Relaxed structures from a DFT study of the aqueous equilibrium [Cd(H2O)7]²⁺ + C2H6O7P2²⁻ ⇌ [Cd(C2H6O7P2)(H2O)4] + 3 H2O; ligand, in any protonation state: 1-hydroxyethane-1,1-diphosphonate

They can include metastable forms and fragments. Learned potentials proposed many of the starting structures.

A dissolved species (2 C, 1 Cd, 16 H, 12 O and 2 P atoms, singlet), relaxed in B3LYP-D4 in a continuum of water:
33
pbc="F F F"
Cd 0.533 0.918 1.699
O 0.121 1.307 -0.507
P 0.644 0.441 -1.624
O 0.852 1.439 -2.865
O 1.911 -0.331 -1.332
C -0.67 -0.732 -2.19
C -2.046 -0.059 -2.189
O -0.28 -1.107 -3.523
P -0.701 -2.272 -1.153
O -1.081 -1.907 0.27
O 0.828 -2.778 -1.182
O -1.54 -3.297 -1.849
H -2.354 0.215 -1.172
H -2.794 -0.749 -2.608
H -2.024 0.85 -2.809
O 1.026 1.055 3.985
O 0.236 3.23 1.969
O 2.782 0.878 0.983
O -1.741 0.266 1.71
O 0.859 -1.392 1.998
H 1.248 1.024 -3.651
H -0.854 -1.835 -3.814
H 1.451 -2.004 -1.133
H 0.597 1.807 4.426
H 0.721 0.27 4.469
H -0.421 3.451 2.649
H -0.106 3.625 1.15
H 3.321 0.31 1.556
H 2.684 0.384 0.131
H -2.273 0.924 1.237
H -1.681 -0.514 1.098
H 0.159 -1.748 1.383
H 0.592 -1.668 2.888

A dissolved species (2 C, 1 Cd, 14 H, 11 O and 2 P atoms, singlet), relaxed in B3LYP-D4 in a continuum of water:
30
pbc="F F F"
Cd 0.04 -1.799 -0.391
O -0.802 -0.297 1.176
P 0.109 0.825 1.626
O -0.496 1.506 2.95
O 1.538 0.478 1.944
C 0.148 2.143 0.315
C -0.937 3.201 0.502
O 1.427 2.795 0.372
P -0.004 1.344 -1.357
O -1.438 1.147 -1.76
O 0.598 2.459 -2.352
O 0.883 0.111 -1.386
H -0.768 3.744 1.443
H -0.912 3.922 -0.329
H -1.934 2.741 0.532
O -1.875 -1.496 -1.714
O 0.946 -3.273 -1.959
O 2.002 -1.953 0.895
O -0.977 -3.58 0.749
H -1.462 1.626 2.944
H 2.082 2.149 0.693
H 1.511 2.721 -2.138
H -2.68 -1.719 -1.222
H -1.872 -0.502 -1.797
H 0.258 -3.765 -2.436
H 1.505 -3.953 -1.55
H 2.791 -1.955 0.331
H 1.991 -1.063 1.341
H -1.338 -3.284 1.601
H -0.335 -4.272 0.976

A dissolved species (2 C, 1 Cd, 12 H, 10 O and 2 P atoms, singlet), relaxed in B3LYP-D4 in a continuum of water:
27
pbc="F F F"
Cd 1.698 -0.146 -0.695
O 0.999 0.946 1.09
P -0.262 0.826 1.935
O -0.469 1.884 2.964
O -0.281 -0.605 2.68
C -1.718 0.697 0.785
C -1.929 2.016 0.046
O -2.907 0.435 1.548
P -1.457 -0.704 -0.397
O -1.131 -1.935 0.42
O -0.443 -0.312 -1.451
O -2.842 -0.871 -1.185
H -2.133 2.819 0.769
H -2.786 1.935 -0.639
H -1.038 2.284 -0.536
O 3.945 -0.206 -0.165
O 1.527 -2.367 -0.027
O 2.271 0.906 -2.645
H -0.452 -1.335 2.036
H -2.785 -0.355 2.099
H -3.575 -1.22 -0.648
H 4.477 0.446 -0.649
H 4.35 -1.066 -0.367
H 0.555 -2.442 0.15
H 1.715 -2.99 -0.747
H 1.586 0.806 -3.328
H 3.085 0.556 -3.044

A dissolved species (2 C, 1 Cd, 14 H, 11 O and 2 P atoms, singlet), relaxed in B3LYP-D4 in a continuum of water:
30
pbc="F F F"
Cd 0.095 -1.793 -0.415
O -0.758 -0.277 1.141
P 0.158 0.839 1.595
O -0.455 1.533 2.909
O 1.58 0.477 1.931
C 0.229 2.154 0.279
C -0.849 3.224 0.448
O 1.506 2.798 0.368
P 0.067 1.337 -1.388
O -1.383 1.147 -1.742
O 0.769 2.369 -2.407
O 0.948 0.103 -1.422
H -0.811 3.939 -0.388
H -1.851 2.775 0.474
H -0.681 3.774 1.384
O -1.834 -1.492 -1.719
O 0.952 -3.291 -1.985
O 2.106 -1.891 0.788
O -0.891 -3.555 0.78
H -1.417 1.672 2.886
H 2.161 2.138 0.656
H 0.238 3.161 -2.598
H -2.633 -1.719 -1.219
H -1.832 -0.498 -1.792
H 0.274 -3.893 -2.334
H 1.636 -3.871 -1.612
H 2.046 -1.043 1.307
H 2.099 -2.604 1.446
H -1.213 -3.251 1.645
H -0.255 -4.261 0.983

A dissolved species (2 C, 1 Cd, 16 H, 12 O and 2 P atoms, singlet), relaxed in B3LYP-D4 in a continuum of water:
33
pbc="F F F"
Cd -0.626 -1.568 -1.049
O -1.309 0.124 0.277
P -0.992 1.607 0.234
O -2.133 2.557 0.402
O -0.262 1.945 -1.173
C 0.318 1.959 1.497
C -0.217 1.701 2.908
O 0.738 3.324 1.344
P 1.831 0.944 1.153
O 2.11 1.034 -0.335
O 1.715 -0.418 1.768
O 3 1.693 1.969
H -1.055 2.383 3.117
H 0.573 1.88 3.652
H -0.574 0.668 3.015
O -0.43 -3.499 -2.383
O 0.391 -2.509 0.823
O -1.241 -0.149 -2.849
O -2.759 -2.488 -0.639
O 1.569 -1.151 -1.753
H -0.707 -0.317 -3.642
H 1.867 -0.353 -1.235
H -3.129 -2.953 -1.408
H -1.245 -3.7 -2.871
H -0.268 -2.769 1.486
H -0.031 3.902 1.481
H -0.945 0.725 -2.518
H 0.688 1.647 -1.129
H 2.153 -1.873 -1.474
H 0.252 -3.39 -3.066
H 0.886 -1.737 1.222
H 3.234 2.568 1.615
H -3.399 -1.786 -0.438

A dissolved species (2 C, 1 Cd, 16 H, 12 O and 2 P atoms, singlet), relaxed in B3LYP-D4 in a continuum of water:
33
pbc="F F F"
Cd -1.92 0.668 0.433
O 0.169 0.246 1.234
P 1.447 0.645 0.521
O 1.347 1.763 -0.475
O 2.53 1.114 1.623
C 2.217 -0.882 -0.197
C 3.486 -0.519 -0.966
O 2.596 -1.732 0.9
P 1.007 -1.805 -1.255
O 1.911 -2.873 -2.066
O 0.439 -0.887 -2.299
O 0.072 -2.551 -0.338
H 4.165 0.068 -0.33
H 4.007 -1.434 -1.282
H 3.245 0.075 -1.858
O -4.202 1.178 0.106
O -1.116 2.822 -0.142
O -2.513 1.118 2.669
O -1.839 0.35 -1.873
O -2.27 -1.63 0.497
H 2.666 0.473 2.342
H 1.795 -2.138 1.271
H 2.207 -3.628 -1.532
H -4.431 1.11 -0.836
H -4.42 2.093 0.349
H -0.161 2.593 -0.302
H -1.114 3.423 0.62
H -1.717 1.277 3.203
H -3.049 1.921 2.771
H -1.786 1.211 -2.317
H -0.972 -0.111 -2.075
H -1.395 -2.017 0.201
H -2.401 -1.941 1.406

A dissolved species (2 C, 1 Cd, 16 H, 12 O and 2 P atoms, singlet), relaxed in B3LYP-D4 in a continuum of water:
33
pbc="F F F"
Cd -1.882 0.838 0.21
O 0.292 0.896 0.873
P 1.483 0.958 -0.064
O 1.238 1.512 -1.437
O 2.618 1.89 0.606
C 2.283 -0.714 -0.102
C 3.471 -0.708 -1.062
O 2.786 -0.984 1.219
P 1.049 -2.029 -0.531
O 1.946 -3.325 -0.892
O 0.337 -1.67 -1.804
O 0.245 -2.321 0.71
H 4.016 -1.659 -0.989
H 3.134 -0.574 -2.098
H 4.161 0.111 -0.811
O -2.299 2.281 2.024
O -1.281 2.483 -1.38
O -4.176 1.231 -0.161
O -2.018 -0.518 -1.679
O -2.037 -1.161 1.407
H 2.841 1.648 1.521
H 2.036 -1.213 1.795
H 2.349 -3.754 -0.118
H -3.132 2.09 2.486
H -1.608 2.191 2.701
H -0.321 2.257 -1.509
H -1.288 3.371 -0.989
H -4.714 1.099 0.638
H -4.541 0.61 -0.813
H -1.136 -0.989 -1.757
H -2.673 -1.219 -1.537
H -1.18 -1.626 1.178
H -1.999 -1.001 2.363

A dissolved species with 12 outer waters (2 C, 1 Cd, 38 H, 23 O and 2 P atoms, singlet), relaxed in B3LYP-D4 in a continuum of water:
66
pbc="F F F"
Cd 0.124 -1.003 -0.615
O -0.847 0.467 0.886
P -0.074 1.624 1.495
O -0.943 2.297 2.625
O 1.285 1.273 2.063
C 0.256 2.911 0.179
C -0.568 4.181 0.386
O 1.656 3.252 0.246
P -0.058 2.2 -1.507
O -1.531 2.008 -1.76
O 0.456 3.313 -2.52
O 0.799 0.948 -1.656
H -0.327 4.628 1.36
H -0.337 4.911 -0.404
H -1.643 3.965 0.357
O -1.839 -0.698 -1.948
O 1.201 -2.422 -2.098
O 2.058 -1.001 0.72
O -0.873 -2.848 0.399
H -1.961 2.272 2.476
H 2.088 2.599 0.83
H 1.448 3.491 -2.49
H -2.582 -1.083 -1.428
H -1.922 0.288 -1.93
H 0.564 -2.517 -2.849
H 1.232 -3.29 -1.634
H 2.884 -0.9 0.171
H 1.96 -0.175 1.251
H -0.823 -2.747 1.393
H -0.308 -3.618 0.159
O -0.968 -2.391 3.031
H -1.74 -1.797 2.909
H -0.242 -1.804 3.354
O -3.438 -2.128 -0.235
H -2.6 -2.609 -0.036
H -4.075 -2.8 -0.521
O 2.25 -3.463 1.901
H 2.173 -2.536 1.565
H 1.551 -3.539 2.569
O 1.052 -0.734 3.983
H 1.176 0.001 3.337
H 1.896 -1.21 3.978
O -0.748 -2.199 -3.989
H -1.266 -1.648 -3.357
H -1.315 -2.959 -4.19
O -2.986 -0.617 2.118
H -3.397 -1.154 1.41
H -2.197 -0.223 1.666
O -3.784 2.645 -0.405
H -2.945 2.419 -0.883
H -4.461 2.078 -0.802
O 1.145 -4.554 -0.338
H 1.217 -5.517 -0.416
H 1.642 -4.294 0.48
O -3.481 2.123 2.251
H -3.546 1.141 2.286
H -3.622 2.335 1.291
O 3.058 3.678 -2.183
H 3.328 2.757 -2.405
H 2.85 3.636 -1.227
O 3.273 0.94 -2.648
H 3.27 0.653 -3.574
H 2.323 0.908 -2.35
O 4.239 -0.833 -0.823
H 5.007 -0.444 -0.381
H 3.984 -0.184 -1.527

A dissolved species with 12 outer waters (2 C, 1 Cd, 40 H, 24 O and 2 P atoms, singlet), relaxed in B3LYP-D4 in a continuum of water:
69
pbc="F F F"
Cd -0.376 0.427 0.705
O 0.076 1.133 -1.449
P 0.736 0.21 -2.454
O 0.867 1.047 -3.793
O 2.064 -0.383 -2.027
C -0.435 -1.18 -2.804
C -1.875 -0.666 -2.901
O -0.016 -1.786 -4.033
P -0.268 -2.423 -1.433
O -0.348 -1.717 -0.098
O 1.208 -3.017 -1.642
O -1.256 -3.543 -1.624
H -2.217 -0.258 -1.942
H -2.544 -1.489 -3.188
H -1.941 0.122 -3.664
O -0.179 0.421 3.053
O -0.911 2.697 0.998
O 1.968 0.061 0.734
O -2.644 -0.161 0.944
O -0.186 -2.974 2.322
H 1.277 0.556 -4.57
H -0.605 -2.552 -4.247
H 1.849 -2.271 -1.725
H -0.347 1.343 3.362
H -0.921 -0.142 3.387
H -0.642 2.996 1.901
H -0.427 3.252 0.34
H 2.177 -0.714 1.328
H 2.163 -0.215 -0.189
H -3.185 0.643 0.747
H -2.957 -0.902 0.364
H -0.287 -2.601 1.414
H -0.869 -2.504 2.84
O -3.594 2.325 0.442
H -4.173 2.741 1.098
H -2.682 2.622 0.672
O -1.65 -3.985 -4.285
H -1.586 -4.006 -3.299
H -1.176 -4.775 -4.588
O -2.236 -1.277 3.404
H -2.607 -0.893 2.573
H -2.943 -1.249 4.065
O -3.553 -2.365 -0.438
H -2.809 -2.866 -0.845
H -3.927 -2.965 0.224
O 2.228 0.12 4.335
H 1.312 0.173 3.965
H 2.117 -0.073 5.279
O -0.15 3.097 3.559
H -0.552 3.655 4.242
H 0.837 3.128 3.695
O 1.753 -0.518 -5.732
H 1.127 -1.174 -5.353
H 1.396 -0.299 -6.607
O 2.532 2.871 3.713
H 2.551 1.928 3.991
H 2.698 2.841 2.742
O 2.399 -1.958 2.455
H 2.465 -1.369 3.237
H 1.491 -2.345 2.506
O 2.755 2.64 0.933
H 1.973 3.12 0.618
H 2.477 1.69 0.927
O 0.27 3.802 -1.19
H 0.32 2.847 -1.441
H 1.168 4.148 -1.296
O 3.908 1.784 -1.649
H 3.319 1.015 -1.803
H 3.589 2.159 -0.806

A dissolved species with 12 outer waters (2 C, 1 Cd, 42 H, 25 O and 2 P atoms, singlet), relaxed in B3LYP-D4 in a continuum of water:
72
pbc="F F F"
Cd 0.459 1.084 1.313
O 0.681 0.618 -0.863
P 1.208 -0.285 -1.941
O 1.46 0.679 -3.19
O 2.429 -1.12 -1.632
C -0.114 -1.468 -2.511
C -1.435 -0.751 -2.792
O 0.406 -2.09 -3.698
P -0.346 -2.777 -1.219
O -0.758 -2.101 0.074
O 1.117 -3.415 -1.063
O -1.268 -3.867 -1.701
H -1.843 -0.301 -1.88
H -2.173 -1.464 -3.189
H -1.282 0.043 -3.538
O 0.5 1.227 3.654
O -0.712 3.111 0.902
O 3.498 -1.178 0.885
O -1.803 0.255 0.92
O 0.902 -1.139 1.893
H 1.798 0.239 -4.029
H -0.255 -2.733 -4.06
H 1.815 -2.714 -1.166
H 0.722 2.164 3.863
H -0.429 1.102 3.932
H -1.152 3.405 1.74
H -1.43 2.894 0.258
H 2.664 -1.224 1.401
H 3.178 -1.134 -0.048
H -2.119 0.812 0.178
H -1.58 -0.625 0.531
H 0.392 -1.61 1.181
H 0.389 -1.346 2.716
O 2.243 2.592 1.369
H 3.136 2.145 1.352
H 2.167 3.139 0.558
O -2.266 0.815 3.581
H -3.159 0.671 3.928
H -2.298 0.598 2.62
O 1.187 4.11 -0.747
H 1.332 5.067 -0.769
H 0.449 3.963 -0.106
O -2.256 -3.303 2.005
H -1.748 -2.841 1.296
H -2.351 -4.204 1.632
O -1.706 3.69 3.357
H -0.791 3.816 3.675
H -1.928 2.76 3.568
O -1.439 -4.001 -4.397
H -1.016 -4.8 -4.744
H -1.47 -4.126 -3.416
O -2.321 2.206 -1.07
H -3.148 2.637 -1.332
H -1.661 2.417 -1.781
O -0.859 -1.782 3.903
H -1.402 -0.97 3.913
H -1.373 -2.419 3.357
O 4.546 1.262 1.318
H 5.005 1.255 2.171
H 4.205 0.334 1.191
O -0.332 2.935 -2.829
H 0.211 2.164 -3.086
H 0.234 3.413 -2.183
O 1.186 3.871 3.616
H 1.69 3.583 2.819
H 1.839 4.241 4.228
O -2.273 -5.556 0.259
H -3.152 -5.843 -0.03
H -1.943 -4.976 -0.47
O 2.075 -0.696 -5.36
H 2.967 -1.075 -5.37
H 1.503 -1.383 -4.947
